Relaxed structures from a DFT study of the reaction Be (adatom) + Ga (top layer) → Be (top layer) + Ga (adatom) (an adatom's exchange into the top layer) on clean GaN(10-10)

They can include metastable forms and reference structures, such as a clean host or a free molecule. Learned potentials proposed many of the starting structures, and made any amorphous part.

A slab (BeGa48H16N48), relaxed in r2SCAN+rVV10 with the first 48 atoms held:
113
Lattice="12.7076 0 0 0 10.3482 0 0 0 22.5" pbc="T T F"
H 0 4.658 6
H 3.177 4.658 6
H 6.354 4.658 6
H 9.531 4.658 6
H 0 9.832 6
H 3.177 9.832 6
H 6.354 9.832 6
H 9.531 9.832 6
H 0 2.281 6.529
H 3.177 2.281 6.529
H 6.354 2.281 6.529
H 9.531 2.281 6.529
H 0 7.455 6.529
H 3.177 7.455 6.529
H 6.354 7.455 6.529
H 9.531 7.455 6.529
Ga 0 0 7.483
Ga 3.177 0 7.483
Ga 6.354 0 7.483
Ga 9.531 0 7.483
N 0 1.949 7.483
N 3.177 1.949 7.483
N 6.354 1.949 7.483
N 9.531 1.949 7.483
Ga 0 5.174 7.483
Ga 3.177 5.174 7.483
Ga 6.354 5.174 7.483
Ga 9.531 5.174 7.483
N 0 7.123 7.483
N 3.177 7.123 7.483
N 6.354 7.123 7.483
N 9.531 7.123 7.483
Ga 1.589 2.587 8.4
Ga 4.765 2.587 8.4
Ga 7.942 2.587 8.4
Ga 11.119 2.587 8.4
N 1.589 4.536 8.4
N 4.765 4.536 8.4
N 7.942 4.536 8.4
N 11.119 4.536 8.4
Ga 1.589 7.761 8.4
Ga 4.765 7.761 8.4
Ga 7.942 7.761 8.4
Ga 11.119 7.761 8.4
N 1.589 9.71 8.4
N 4.765 9.71 8.4
N 7.942 9.71 8.4
N 11.119 9.71 8.4
N 1.594 1.926 10.223
N 4.765 1.918 10.202
N 7.937 1.926 10.223
N 11.119 1.928 10.227
Ga 1.585 5.133 10.242
Ga 4.765 5.139 10.228
Ga 7.946 5.133 10.242
N 1.591 7.098 10.224
N 4.765 7.1 10.221
N 7.94 7.098 10.224
N 11.119 7.096 10.224
Ga 1.592 10.309 10.248
Ga 4.765 10.306 10.243
Ga 7.939 10.309 10.248
Ga 11.119 10.309 10.247
Ga 11.119 5.13 10.254
Ga 0.007 2.586 11.115
Ga 3.196 2.567 11.12
Ga 6.335 2.567 11.12
Ga 9.524 2.586 11.115
N 3.185 4.515 11.143
N 6.346 4.514 11.142
Ga 0 7.76 11.112
Ga 3.178 7.768 11.108
Ga 6.352 7.769 11.107
Ga 9.53 7.76 11.112
N 0.005 4.524 11.174
N 9.526 4.524 11.174
N 0.001 9.696 11.162
N 3.181 9.701 11.169
N 6.35 9.701 11.169
N 9.53 9.696 11.162
N 0.024 1.913 13.008
N 9.506 1.913 13.008
N 3.296 1.961 13.004
N 6.235 1.961 13.004
Ga 3.171 5.089 13.022
Ga 6.36 5.089 13.02
N 3.189 7.045 13.001
N 6.341 7.046 13.001
N 0.009 7.078 13.008
N 9.522 7.078 13.008
Ga 3.205 0.015 13.095
Ga 6.325 0.015 13.095
Ga 0.011 5.125 13.106
Ga 9.52 5.125 13.106
Ga 0.007 10.312 13.085
Ga 9.524 10.312 13.085
Be 4.765 2.679 13.431
Ga 1.662 2.703 13.62
Ga 7.869 2.703 13.62
Ga 11.119 2.717 13.638
Ga 1.607 7.909 13.626
Ga 4.765 7.909 13.615
Ga 7.924 7.908 13.626
Ga 11.119 7.901 13.635
N 4.766 4.31 13.831
N 1.614 4.503 13.903
N 7.917 4.503 13.903
N 11.119 4.51 13.895
N 1.609 9.702 13.869
N 4.765 9.681 13.898
N 7.922 9.702 13.869
N 11.119 9.694 13.882
Ga 4.779 4.764 15.697
